Relaxed structures from a DFT study of an adlayer of atomic Sc on Sc/Si-terminated ScSi(010) (axes c < a < b)

They can include metastable forms and reference structures, such as a clean host or a free molecule. Learned potentials proposed many of the starting structures, and made any amorphous part.

A slab (Sc41Si32), relaxed in rev-vdW-DF2 with the first 32 atoms held:
73
Lattice="10.8048 0 0 -0.896 10.7675 0 0 0 25" pbc="T T F"
Sc 0.619 0.673 6
Sc 6.022 0.673 6
Sc 3.096 3.365 6
Sc 8.499 3.365 6
Sc 0.171 6.057 6
Sc 5.574 6.057 6
Sc 2.648 8.749 6
Sc 8.051 8.749 6
Si 3.321 0.673 6.562
Si 8.723 0.673 6.562
Si 0.395 3.365 6.562
Si 5.798 3.365 6.562
Si 2.873 6.057 6.562
Si 8.275 6.057 6.562
Si -0.053 8.749 6.562
Si 5.35 8.749 6.562
Si 4.559 2.019 8.182
Si 9.961 2.019 8.182
Si 1.634 4.711 8.182
Si 7.036 4.711 8.182
Si 4.111 7.403 8.182
Si 9.514 7.403 8.182
Si 1.186 10.095 8.182
Si 6.588 10.095 8.182
Sc 1.858 2.019 8.744
Sc 7.26 2.019 8.744
Sc 4.335 4.711 8.744
Sc 9.738 4.711 8.744
Sc 1.41 7.403 8.744
Sc 6.812 7.403 8.744
Sc 3.887 10.095 8.744
Sc 9.289 10.095 8.744
Sc 4.566 2.026 10.946
Sc 9.966 2.015 10.932
Sc 1.63 4.715 10.932
Sc 7.031 4.705 10.947
Sc 4.107 7.407 10.932
Sc 9.505 7.394 10.93
Sc 1.194 10.103 10.93
Sc 6.593 10.091 10.932
Si 1.864 2.023 11.499
Si 7.266 2.014 11.502
Si 4.329 4.716 11.503
Si 9.733 4.706 11.501
Si 1.399 7.412 11.495
Si 6.808 7.398 11.501
Si 3.891 10.101 11.499
Si 9.3 10.085 11.495
Si 0.643 0.666 13.084
Si 6.029 0.674 13.088
Si 3.097 3.372 13.088
Si 8.498 3.357 13.09
Si 0.147 6.064 13.084
Si 5.566 6.056 13.09
Si 8.06 8.725 13.084
Si 2.64 8.772 13.084
Sc 8.753 0.646 13.739
Sc 2.843 6.084 13.739
Sc 3.344 0.698 13.828
Sc 0.396 3.364 13.765
Sc 5.797 3.364 13.825
Sc 8.252 6.032 13.829
Sc -0.053 8.749 13.771
Sc 5.349 8.75 13.765
Sc 0.595 0.648 15.718
Sc 0.199 6.077 15.719
Sc 2.626 8.723 15.718
Sc 8.069 8.778 15.719
Sc 6.188 0.539 15.755
Sc 8.658 3.197 15.755
Sc 2.949 3.519 15.755
Sc 5.394 6.201 15.756
Sc 5.803 3.37 16.945

A slab (Sc42Si32, net moment 1.4 μB), relaxed in rev-vdW-DF2 with the first 32 atoms held:
74
Lattice="10.8048 0 0 -0.896 10.7675 0 0 0 25" pbc="T T F"
Sc 0.619 0.673 6
Sc 6.022 0.673 6
Sc 3.096 3.365 6
Sc 8.499 3.365 6
Sc 0.171 6.057 6
Sc 5.574 6.057 6
Sc 2.648 8.749 6
Sc 8.051 8.749 6
Si 3.321 0.673 6.562
Si 8.723 0.673 6.562
Si 0.395 3.365 6.562
Si 5.798 3.365 6.562
Si 2.873 6.057 6.562
Si 8.275 6.057 6.562
Si -0.053 8.749 6.562
Si 5.35 8.749 6.562
Si 4.559 2.019 8.182
Si 9.961 2.019 8.182
Si 1.634 4.711 8.182
Si 7.036 4.711 8.182
Si 4.111 7.403 8.182
Si 9.514 7.403 8.182
Si 1.186 10.095 8.182
Si 6.588 10.095 8.182
Sc 1.858 2.019 8.744
Sc 7.26 2.019 8.744
Sc 4.335 4.711 8.744
Sc 9.738 4.711 8.744
Sc 1.41 7.403 8.744
Sc 6.812 7.403 8.744
Sc 3.887 10.095 8.744
Sc 9.289 10.095 8.744
Sc 9.962 2.019 10.93
Sc 1.627 4.717 10.932
Sc 7.023 4.696 10.938
Sc 4.111 7.403 10.93
Sc 9.514 7.403 10.922
Sc 1.199 10.109 10.938
Sc 6.595 10.088 10.932
Sc 4.559 2.019 10.961
Si 1.857 2.03 11.505
Si 7.262 2.008 11.505
Si 4.324 4.711 11.505
Si 9.725 4.713 11.494
Si 1.406 7.415 11.494
Si 6.816 7.39 11.494
Si 3.898 10.094 11.505
Si 9.302 10.091 11.494
Si 0.635 0.677 13.085
Si 6.033 0.663 13.098
Si 3.086 3.375 13.097
Si 8.483 3.361 13.086
Si 5.571 6.04 13.085
Si 0.153 6.073 13.076
Si 8.069 8.732 13.076
Si 2.651 8.764 13.085
Sc 8.753 0.656 13.745
Sc 0.366 3.382 13.745
Sc 2.853 6.085 13.745
Sc 5.369 8.72 13.745
Sc 8.269 6.05 13.783
Sc -0.046 8.755 13.783
Sc 3.344 0.698 13.857
Sc 5.775 3.34 13.857
Sc 0.541 0.72 15.746
Sc 8.578 3.317 15.746
Sc 0.128 6.097 15.712
Sc 5.52 6.13 15.746
Sc 2.703 8.674 15.746
Sc 8.095 8.708 15.712
Sc 6.293 0.423 15.808
Sc 2.826 3.615 15.808
Sc 3.51 0.878 17
Sc 5.61 3.16 17

A slab (Sc42Si32, net moment 1.2 μB), relaxed in rev-vdW-DF2 with the first 32 atoms held:
74
Lattice="10.8048 0 0 -0.896 10.7675 0 0 0 25" pbc="T T F"
Sc 0.619 0.673 6
Sc 6.022 0.673 6
Sc 3.096 3.365 6
Sc 8.499 3.365 6
Sc 0.171 6.057 6
Sc 5.574 6.057 6
Sc 2.648 8.749 6
Sc 8.051 8.749 6
Si 3.321 0.673 6.562
Si 8.723 0.673 6.562
Si 0.395 3.365 6.562
Si 5.798 3.365 6.562
Si 2.873 6.057 6.562
Si 8.275 6.057 6.562
Si -0.053 8.749 6.562
Si 5.35 8.749 6.562
Si 4.559 2.019 8.182
Si 9.961 2.019 8.182
Si 1.634 4.711 8.182
Si 7.036 4.711 8.182
Si 4.111 7.403 8.182
Si 9.514 7.403 8.182
Si 1.186 10.095 8.182
Si 6.588 10.095 8.182
Sc 1.858 2.019 8.744
Sc 7.26 2.019 8.744
Sc 4.335 4.711 8.744
Sc 9.738 4.711 8.744
Sc 1.41 7.403 8.744
Sc 6.812 7.403 8.744
Sc 3.887 10.095 8.744
Sc 9.289 10.095 8.744
Sc 4.56 2.021 10.938
Sc 9.956 2.019 10.934
Sc 1.634 4.712 10.938
Sc 7.035 4.71 10.938
Sc 4.11 7.402 10.938
Sc 9.519 7.401 10.933
Sc 1.188 10.089 10.933
Sc 6.588 10.1 10.934
Si 1.855 2.017 11.487
Si 7.258 2.021 11.498
Si 4.334 4.712 11.537
Si 9.737 4.71 11.505
Si 1.413 7.4 11.499
Si 6.815 7.405 11.487
Si 3.888 10.095 11.505
Si 9.29 10.094 11.484
Si 0.623 0.675 13.074
Si 6.022 0.689 13.092
Si 3.079 3.347 13.082
Si 8.483 3.363 13.092
Si 0.187 6.056 13.092
Si 5.591 6.076 13.083
Si 2.651 8.733 13.092
Si 8.05 8.745 13.074
Sc 8.732 0.664 13.741
Sc -0.059 8.754 13.738
Sc 3.32 0.647 13.77
Sc 0.367 3.358 13.771
Sc 8.301 6.059 13.77
Sc 5.354 8.778 13.771
Sc 5.784 3.378 13.851
Sc 2.885 6.045 13.852
Sc 0.547 0.579 15.711
Sc 8.139 8.829 15.711
Sc 6.082 0.671 15.756
Sc 2.824 3.075 15.769
Sc 8.506 3.304 15.756
Sc 0.161 6.115 15.758
Sc 5.838 6.352 15.77
Sc 2.589 8.754 15.758
Sc 5.519 3.622 17.027
Sc 3.144 5.806 17.031

A slab (Sc44Si32), relaxed in rev-vdW-DF2 with the first 32 atoms held:
76
Lattice="10.8048 0 0 -0.896 10.7675 0 0 0 25" pbc="T T F"
Sc 0.619 0.673 6
Sc 6.022 0.673 6
Sc 3.096 3.365 6
Sc 8.499 3.365 6
Sc 0.171 6.057 6
Sc 5.574 6.057 6
Sc 2.648 8.749 6
Sc 8.051 8.749 6
Si 3.321 0.673 6.562
Si 8.723 0.673 6.562
Si 0.395 3.365 6.562
Si 5.798 3.365 6.562
Si 2.873 6.057 6.562
Si 8.275 6.057 6.562
Si -0.053 8.749 6.562
Si 5.35 8.749 6.562
Si 4.559 2.019 8.182
Si 9.961 2.019 8.182
Si 1.634 4.711 8.182
Si 7.036 4.711 8.182
Si 4.111 7.403 8.182
Si 9.514 7.403 8.182
Si 1.186 10.095 8.182
Si 6.588 10.095 8.182
Sc 1.858 2.019 8.744
Sc 7.26 2.019 8.744
Sc 4.335 4.711 8.744
Sc 9.738 4.711 8.744
Sc 1.41 7.403 8.744
Sc 6.812 7.403 8.744
Sc 3.887 10.095 8.744
Sc 9.289 10.095 8.744
Sc 1.632 4.704 10.934
Sc 7.034 4.704 10.934
Sc 4.111 7.403 10.922
Sc 9.514 7.403 10.921
Sc 1.188 10.102 10.934
Sc 6.591 10.101 10.934
Sc 4.559 2.019 10.952
Sc 9.962 2.019 10.951
Si 1.858 2.019 11.544
Si 7.261 2.018 11.544
Si 4.332 4.709 11.485
Si 9.735 4.709 11.486
Si 1.41 7.403 11.486
Si 6.812 7.402 11.486
Si 3.89 10.096 11.486
Si 9.292 10.097 11.486
Si 0.605 0.654 13.093
Si 6.007 0.653 13.093
Si 3.111 3.384 13.093
Si 8.514 3.384 13.093
Si 0.169 6.036 13.075
Si 5.571 6.035 13.076
Si 2.651 8.77 13.076
Si 8.053 8.77 13.075
Sc 2.87 6.105 13.697
Sc 8.272 6.105 13.697
Sc -0.05 8.7 13.697
Sc 5.353 8.7 13.697
Sc 3.323 0.693 13.864
Sc 8.726 0.693 13.864
Sc 0.393 3.345 13.864
Sc 5.795 3.345 13.864
Sc 0.199 6.104 15.739
Sc 5.603 6.104 15.739
Sc 2.62 8.701 15.739
Sc 8.023 8.701 15.739
Sc 0.594 0.185 15.798
Sc 5.997 0.184 15.799
Sc 3.122 3.854 15.799
Sc 8.525 3.852 15.799
Sc 3.265 1.095 17.093
Sc 8.668 1.093 17.093
Sc 0.451 2.944 17.093
Sc 5.854 2.943 17.093

A slab (Sc44Si32, net moment 2.9 μB), relaxed in rev-vdW-DF2 with the first 32 atoms held:
76
Lattice="10.8048 0 0 -0.896 10.7675 0 0 0 25" pbc="T T F"
Sc 0.619 0.673 6
Sc 6.022 0.673 6
Sc 3.096 3.365 6
Sc 8.499 3.365 6
Sc 0.171 6.057 6
Sc 5.574 6.057 6
Sc 2.648 8.749 6
Sc 8.051 8.749 6
Si 3.321 0.673 6.562
Si 8.723 0.673 6.562
Si 0.395 3.365 6.562
Si 5.798 3.365 6.562
Si 2.873 6.057 6.562
Si 8.275 6.057 6.562
Si -0.053 8.749 6.562
Si 5.35 8.749 6.562
Si 4.559 2.019 8.182
Si 9.961 2.019 8.182
Si 1.634 4.711 8.182
Si 7.036 4.711 8.182
Si 4.111 7.403 8.182
Si 9.514 7.403 8.182
Si 1.186 10.095 8.182
Si 6.588 10.095 8.182
Sc 1.858 2.019 8.744
Sc 7.26 2.019 8.744
Sc 4.335 4.711 8.744
Sc 9.738 4.711 8.744
Sc 1.41 7.403 8.744
Sc 6.812 7.403 8.744
Sc 3.887 10.095 8.744
Sc 9.289 10.095 8.744
Sc 4.558 2.019 10.942
Sc 9.96 2.02 10.928
Sc 1.633 4.712 10.928
Sc 7.036 4.711 10.943
Sc 4.112 7.403 10.928
Sc 9.514 7.404 10.942
Sc 1.186 10.095 10.943
Sc 6.588 10.095 10.928
Si 1.86 2.017 11.498
Si 7.256 2.022 11.499
Si 4.338 4.708 11.499
Si 9.734 4.715 11.499
Si 1.408 7.406 11.499
Si 6.816 7.4 11.499
Si 3.885 10.097 11.498
Si 9.292 10.093 11.498
Si 0.627 0.666 13.078
Si 6.013 0.681 13.078
Si 3.104 3.357 13.078
Si 8.489 3.373 13.078
Si 5.583 6.048 13.078
Si 0.163 6.066 13.078
Si 8.06 8.741 13.078
Si 2.64 8.757 13.078
Sc 8.722 0.674 13.722
Sc 0.394 3.367 13.722
Sc 2.873 6.057 13.722
Sc 5.351 8.748 13.722
Sc 3.32 0.673 13.868
Sc 5.797 3.365 13.868
Sc 8.275 6.057 13.868
Sc -0.052 8.75 13.868
Sc 6.186 0.52 15.776
Sc 0.453 0.826 15.776
Sc 8.663 3.213 15.777
Sc 2.93 3.517 15.776
Sc 0.336 5.906 15.777
Sc 5.408 6.209 15.777
Sc 2.815 8.596 15.777
Sc 7.886 8.901 15.776
Sc 3.318 0.672 17.049
Sc 5.797 3.365 17.049
Sc 8.273 6.056 17.049
Sc -0.051 8.751 17.049

A slab (Sc44Si32), relaxed in rev-vdW-DF2 with the first 32 atoms held:
76
Lattice="10.8048 0 0 -0.896 10.7675 0 0 0 25" pbc="T T F"
Sc 0.619 0.673 6
Sc 6.022 0.673 6
Sc 3.096 3.365 6
Sc 8.499 3.365 6
Sc 0.171 6.057 6
Sc 5.574 6.057 6
Sc 2.648 8.749 6
Sc 8.051 8.749 6
Si 3.321 0.673 6.562
Si 8.723 0.673 6.562
Si 0.395 3.365 6.562
Si 5.798 3.365 6.562
Si 2.873 6.057 6.562
Si 8.275 6.057 6.562
Si -0.053 8.749 6.562
Si 5.35 8.749 6.562
Si 4.559 2.019 8.182
Si 9.961 2.019 8.182
Si 1.634 4.711 8.182
Si 7.036 4.711 8.182
Si 4.111 7.403 8.182
Si 9.514 7.403 8.182
Si 1.186 10.095 8.182
Si 6.588 10.095 8.182
Sc 1.858 2.019 8.744
Sc 7.26 2.019 8.744
Sc 4.335 4.711 8.744
Sc 9.738 4.711 8.744
Sc 1.41 7.403 8.744
Sc 6.812 7.403 8.744
Sc 3.887 10.095 8.744
Sc 9.289 10.095 8.744
Sc 4.557 2.02 10.936
Sc 9.967 2.018 10.939
Sc 1.639 4.706 10.937
Sc 7.036 4.717 10.938
Sc 4.112 7.397 10.939
Sc 9.508 7.408 10.938
Sc 1.179 10.095 10.938
Sc 6.59 10.093 10.935
Si 1.861 2.019 11.51
Si 7.272 2.032 11.48
Si 4.336 4.708 11.51
Si 9.74 4.713 11.496
Si 1.408 7.4 11.496
Si 6.812 7.406 11.509
Si 3.875 10.082 11.479
Si 9.286 10.095 11.509
Si 6.021 0.673 12.985
Si 0.619 0.673 13.099
Si 3.096 3.366 13.106
Si 8.497 3.362 13.081
Si 0.173 6.055 13.089
Si 5.574 6.056 13.099
Si 8.052 8.748 13.105
Si 2.652 8.751 13.08
Sc 3.3 0.674 13.849
Sc 8.746 0.675 13.847
Sc 0.397 3.378 13.764
Sc 2.86 6.055 13.763
Sc 8.291 6.061 13.758
Sc -0.055 8.732 13.757
Sc 5.35 8.723 13.845
Sc 5.796 3.383 13.851
Sc 6.026 0.651 15.605
Sc 0.164 6.067 15.724
Sc 0.624 0.658 15.769
Sc 3.039 3.419 15.819
Sc 8.556 3.449 15.762
Sc 5.59 6.051 15.769
Sc 2.576 8.691 15.761
Sc 8.106 8.7 15.821
Sc 3.641 0.662 17.277
Sc 8.409 0.697 17.276
Sc 5.84 3.041 17.269
Sc 5.305 9.055 17.284

A slab (Sc44Si32), relaxed in rev-vdW-DF2 with the first 32 atoms held:
76
Lattice="10.8048 0 0 -0.896 10.7675 0 0 0 25" pbc="T T F"
Sc 0.619 0.673 6
Sc 6.022 0.673 6
Sc 3.096 3.365 6
Sc 8.499 3.365 6
Sc 0.171 6.057 6
Sc 5.574 6.057 6
Sc 2.648 8.749 6
Sc 8.051 8.749 6
Si 3.321 0.673 6.562
Si 8.723 0.673 6.562
Si 0.395 3.365 6.562
Si 5.798 3.365 6.562
Si 2.873 6.057 6.562
Si 8.275 6.057 6.562
Si -0.053 8.749 6.562
Si 5.35 8.749 6.562
Si 4.559 2.019 8.182
Si 9.961 2.019 8.182
Si 1.634 4.711 8.182
Si 7.036 4.711 8.182
Si 4.111 7.403 8.182
Si 9.514 7.403 8.182
Si 1.186 10.095 8.182
Si 6.588 10.095 8.182
Sc 1.858 2.019 8.744
Sc 7.26 2.019 8.744
Sc 4.335 4.711 8.744
Sc 9.738 4.711 8.744
Sc 1.41 7.403 8.744
Sc 6.812 7.403 8.744
Sc 3.887 10.095 8.744
Sc 9.289 10.095 8.744
Sc 4.562 2.034 10.929
Sc 9.957 1.998 10.927
Sc 1.639 4.732 10.927
Sc 7.033 4.695 10.929
Sc 9.515 7.393 10.93
Sc 1.184 10.104 10.93
Sc 4.114 7.422 10.957
Sc 6.585 10.076 10.957
Si 1.85 2.036 11.482
Si 7.26 1.997 11.486
Si 4.336 4.732 11.486
Si 9.746 4.693 11.482
Si 1.41 7.423 11.535
Si 6.815 7.388 11.497
Si 3.884 10.11 11.498
Si 9.289 10.075 11.535
Si 0.613 0.678 13.079
Si 6.03 0.663 13.095
Si 8.511 3.315 13.071
Si 3.084 3.414 13.071
Si 0.178 6.051 13.079
Si 5.565 6.067 13.095
Si 8.044 8.709 13.095
Si 2.655 8.788 13.095
Sc 3.315 0.759 13.683
Sc 0.396 3.365 13.742
Sc 5.798 3.365 13.698
Sc 8.28 5.97 13.684
Sc 8.712 0.627 13.825
Sc 2.883 6.103 13.825
Sc -0.053 8.749 13.893
Sc 5.349 8.749 13.885
Sc 8.458 3.254 15.731
Sc 3.139 3.473 15.731
Sc 0.787 0.841 15.765
Sc 5.937 0.915 15.801
Sc 5.656 5.817 15.801
Sc 0.002 5.889 15.766
Sc 8.086 8.104 15.786
Sc 2.614 9.394 15.786
Sc 8.8 0.081 16.991
Sc 2.795 6.648 16.99
Sc -0.053 8.748 17.141
Sc 5.35 8.749 17.086

A slab (Sc46Si32, net moment 1 μB), relaxed in rev-vdW-DF2 with the first 32 atoms held:
78
Lattice="10.8048 0 0 -0.896 10.7675 0 0 0 25" pbc="T T F"
Sc 0.619 0.673 6
Sc 6.022 0.673 6
Sc 3.096 3.365 6
Sc 8.499 3.365 6
Sc 0.171 6.057 6
Sc 5.574 6.057 6
Sc 2.648 8.749 6
Sc 8.051 8.749 6
Si 3.321 0.673 6.562
Si 8.723 0.673 6.562
Si 0.395 3.365 6.562
Si 5.798 3.365 6.562
Si 2.873 6.057 6.562
Si 8.275 6.057 6.562
Si -0.053 8.749 6.562
Si 5.35 8.749 6.562
Si 4.559 2.019 8.182
Si 9.961 2.019 8.182
Si 1.634 4.711 8.182
Si 7.036 4.711 8.182
Si 4.111 7.403 8.182
Si 9.514 7.403 8.182
Si 1.186 10.095 8.182
Si 6.588 10.095 8.182
Sc 1.858 2.019 8.744
Sc 7.26 2.019 8.744
Sc 4.335 4.711 8.744
Sc 9.738 4.711 8.744
Sc 1.41 7.403 8.744
Sc 6.812 7.403 8.744
Sc 3.887 10.095 8.744
Sc 9.289 10.095 8.744
Sc 4.558 2.018 10.92
Sc 9.957 2.024 10.943
Sc 1.64 4.702 10.941
Sc 7.045 4.721 10.932
Sc 4.117 7.399 10.943
Sc 9.519 7.408 10.934
Sc 1.173 10.08 10.928
Sc 6.579 10.1 10.941
Si 1.85 2.008 11.487
Si 7.26 2.03 11.513
Si 4.346 4.711 11.513
Si 9.748 4.712 11.499
Si 1.419 7.388 11.5
Si 6.813 7.414 11.499
Si 3.877 10.086 11.487
Si 9.274 10.102 11.5
Si 6.013 0.67 13.046
Si 3.094 3.356 13.046
Si 0.595 0.68 13.081
Si 8.513 3.369 13.089
Si 0.196 6.042 13.095
Si 5.576 6.072 13.089
Si 2.658 8.725 13.081
Si 8.034 8.772 13.095
Sc 3.284 0.633 13.698
Sc 8.303 6.087 13.7
Sc -0.063 8.737 13.698
Sc 5.815 3.384 13.84
Sc 8.712 0.683 13.851
Sc 0.398 3.365 13.87
Sc 2.883 6.046 13.851
Sc 5.35 8.751 13.87
Sc 5.702 0.718 15.725
Sc 3.168 3.049 15.726
Sc 0.701 0.485 15.795
Sc 8.487 3.694 15.794
Sc 5.902 6.073 15.794
Sc 0.105 6.17 15.805
Sc 8.169 8.692 15.805
Sc 2.455 8.812 15.795
Sc 8.488 0.879 17.113
Sc 3.097 5.837 17.113
Sc 0.541 3.227 17.209
Sc 5.201 8.884 17.211
Sc 5.682 3.24 17.37
Sc 3.42 0.779 17.643

A slab (Sc46Si32), relaxed in rev-vdW-DF2 with the first 32 atoms held:
78
Lattice="10.8048 0 0 -0.896 10.7675 0 0 0 25" pbc="T T F"
Sc 0.619 0.673 6
Sc 6.022 0.673 6
Sc 3.096 3.365 6
Sc 8.499 3.365 6
Sc 0.171 6.057 6
Sc 5.574 6.057 6
Sc 2.648 8.749 6
Sc 8.051 8.749 6
Si 3.321 0.673 6.562
Si 8.723 0.673 6.562
Si 0.395 3.365 6.562
Si 5.798 3.365 6.562
Si 2.873 6.057 6.562
Si 8.275 6.057 6.562
Si -0.053 8.749 6.562
Si 5.35 8.749 6.562
Si 4.559 2.019 8.182
Si 9.961 2.019 8.182
Si 1.634 4.711 8.182
Si 7.036 4.711 8.182
Si 4.111 7.403 8.182
Si 9.514 7.403 8.182
Si 1.186 10.095 8.182
Si 6.588 10.095 8.182
Sc 1.858 2.019 8.744
Sc 7.26 2.019 8.744
Sc 4.335 4.711 8.744
Sc 9.738 4.711 8.744
Sc 1.41 7.403 8.744
Sc 6.812 7.403 8.744
Sc 3.887 10.095 8.744
Sc 9.289 10.095 8.744
Sc 4.555 2.012 10.932
Sc 9.966 2.026 10.932
Sc 1.635 4.711 10.941
Sc 7.043 4.714 10.931
Sc 4.11 7.402 10.942
Sc 9.514 7.403 10.941
Sc 1.185 10.096 10.941
Sc 6.582 10.09 10.931
Si 1.858 2.019 11.525
Si 7.261 2.018 11.501
Si 4.338 4.708 11.479
Si 9.739 4.713 11.483
Si 1.409 7.403 11.515
Si 6.811 7.402 11.524
Si 3.885 10.093 11.484
Si 9.288 10.098 11.479
Si 6 0.648 13.089
Si 0.602 0.661 13.076
Si 3.115 3.378 13.077
Si 8.522 3.389 13.089
Si 0.162 6.048 13.061
Si 5.563 6.038 13.076
Si 2.657 8.759 13.06
Si 8.06 8.767 13.076
Sc 8.689 0.705 13.692
Sc 5.832 3.332 13.691
Sc 3.288 0.692 13.834
Sc 0.428 3.346 13.834
Sc 8.252 6.087 13.834
Sc 5.371 8.718 13.834
Sc 2.876 6.053 13.869
Sc -0.057 8.753 13.869
Sc 0.003 5.875 15.744
Sc 2.817 8.932 15.743
Sc 5.992 0.64 15.78
Sc 0.288 0.675 15.785
Sc 3.425 3.365 15.784
Sc 8.528 3.397 15.78
Sc 5.603 5.728 15.785
Sc 8.023 9.075 15.784
Sc 2.937 0.666 17.248
Sc 0.778 3.375 17.249
Sc 2.733 6.186 17.187
Sc 8.253 6.438 17.249
Sc 5.374 8.366 17.248
Sc 0.087 8.62 17.187

A slab (Sc46Si32), relaxed in rev-vdW-DF2 with the first 32 atoms held:
78
Lattice="10.8048 0 0 -0.896 10.7675 0 0 0 25" pbc="T T F"
Sc 0.619 0.673 6
Sc 6.022 0.673 6
Sc 3.096 3.365 6
Sc 8.499 3.365 6
Sc 0.171 6.057 6
Sc 5.574 6.057 6
Sc 2.648 8.749 6
Sc 8.051 8.749 6
Si 3.321 0.673 6.562
Si 8.723 0.673 6.562
Si 0.395 3.365 6.562
Si 5.798 3.365 6.562
Si 2.873 6.057 6.562
Si 8.275 6.057 6.562
Si -0.053 8.749 6.562
Si 5.35 8.749 6.562
Si 4.559 2.019 8.182
Si 9.961 2.019 8.182
Si 1.634 4.711 8.182
Si 7.036 4.711 8.182
Si 4.111 7.403 8.182
Si 9.514 7.403 8.182
Si 1.186 10.095 8.182
Si 6.588 10.095 8.182
Sc 1.858 2.019 8.744
Sc 7.26 2.019 8.744
Sc 4.335 4.711 8.744
Sc 9.738 4.711 8.744
Sc 1.41 7.403 8.744
Sc 6.812 7.403 8.744
Sc 3.887 10.095 8.744
Sc 9.289 10.095 8.744
Sc 4.555 2.013 10.934
Sc 9.962 2.021 10.94
Sc 1.633 4.709 10.94
Sc 7.041 4.717 10.934
Sc 4.106 7.396 10.933
Sc 9.513 7.405 10.941
Sc 1.186 10.093 10.941
Sc 6.593 10.101 10.933
Si 1.857 2.015 11.506
Si 7.266 2.032 11.488
Si 4.329 4.698 11.488
Si 9.738 4.715 11.505
Si 1.408 7.398 11.507
Si 6.818 7.415 11.489
Si 3.881 10.082 11.488
Si 9.291 10.099 11.507
Si 6.022 0.674 13.02
Si 5.573 6.055 13.02
Si 0.621 0.672 13.11
Si 3.1 3.362 13.088
Si 8.495 3.368 13.088
Si 0.169 6.058 13.11
Si 2.651 8.747 13.09
Si 8.049 8.751 13.09
Sc 0.395 3.365 13.735
Sc -0.053 8.748 13.742
Sc 8.742 0.678 13.845
Sc 5.798 3.365 13.816
Sc 2.852 6.052 13.844
Sc 5.35 8.748 13.808
Sc 3.304 0.671 13.85
Sc 8.29 6.059 13.851
Sc 6.031 0.657 15.666
Sc 5.557 6.07 15.666
Sc 0.617 0.681 15.792
Sc 2.979 3.361 15.8
Sc 8.618 3.37 15.8
Sc 0.174 6.049 15.792
Sc 2.554 8.732 15.803
Sc 8.148 8.767 15.803
Sc 5.798 3.365 17.265
Sc 5.35 8.748 17.294
Sc 3.706 0.687 17.367
Sc 8.337 0.673 17.383
Sc 7.888 6.045 17.363
Sc 3.258 6.058 17.388

A slab (Sc48Si32), relaxed in rev-vdW-DF2 with the first 32 atoms held:
80
Lattice="10.8048 0 0 -0.896 10.7675 0 0 0 25" pbc="T T F"
Sc 0.619 0.673 6
Sc 6.022 0.673 6
Sc 3.096 3.365 6
Sc 8.499 3.365 6
Sc 0.171 6.057 6
Sc 5.574 6.057 6
Sc 2.648 8.749 6
Sc 8.051 8.749 6
Si 3.321 0.673 6.562
Si 8.723 0.673 6.562
Si 0.395 3.365 6.562
Si 5.798 3.365 6.562
Si 2.873 6.057 6.562
Si 8.275 6.057 6.562
Si -0.053 8.749 6.562
Si 5.35 8.749 6.562
Si 4.559 2.019 8.182
Si 9.961 2.019 8.182
Si 1.634 4.711 8.182
Si 7.036 4.711 8.182
Si 4.111 7.403 8.182
Si 9.514 7.403 8.182
Si 1.186 10.095 8.182
Si 6.588 10.095 8.182
Sc 1.858 2.019 8.744
Sc 7.26 2.019 8.744
Sc 4.335 4.711 8.744
Sc 9.738 4.711 8.744
Sc 1.41 7.403 8.744
Sc 6.812 7.403 8.744
Sc 3.887 10.095 8.744
Sc 9.289 10.095 8.744
Sc 4.559 2.019 10.943
Sc 9.962 2.019 10.928
Sc 1.634 4.71 10.928
Sc 7.037 4.71 10.943
Sc 4.111 7.402 10.928
Sc 9.514 7.402 10.943
Sc 1.186 10.094 10.943
Sc 6.588 10.094 10.928
Si 1.86 2.017 11.5
Si 7.258 2.021 11.5
Si 4.337 4.709 11.5
Si 9.736 4.712 11.5
Si 1.408 7.404 11.5
Si 6.815 7.4 11.5
Si 3.885 10.096 11.5
Si 9.292 10.092 11.5
Si 0.629 0.664 13.079
Si 6.013 0.681 13.079
Si 3.106 3.356 13.079
Si 8.49 3.373 13.079
Si 5.583 6.048 13.079
Si 0.163 6.065 13.079
Si 8.06 8.74 13.079
Si 2.64 8.756 13.079
Sc 8.723 0.672 13.733
Sc 0.395 3.365 13.733
Sc 2.873 6.056 13.733
Sc 5.35 8.748 13.733
Sc 3.321 0.672 13.851
Sc 5.798 3.365 13.851
Sc 8.275 6.056 13.851
Sc -0.053 8.748 13.851
Sc 6.176 0.531 15.797
Sc 0.467 0.814 15.797
Sc 8.653 3.223 15.797
Sc 2.942 3.505 15.797
Sc 0.326 5.914 15.797
Sc 5.421 6.198 15.797
Sc 2.803 8.607 15.797
Sc 7.897 8.889 15.797
Sc 5.798 3.365 17.25
Sc -0.053 8.749 17.25
Sc 3.321 0.672 17.251
Sc 8.275 6.056 17.251
Sc 8.724 0.672 17.599
Sc 0.395 3.364 17.6
Sc 2.874 6.055 17.599
Sc 5.35 8.748 17.6
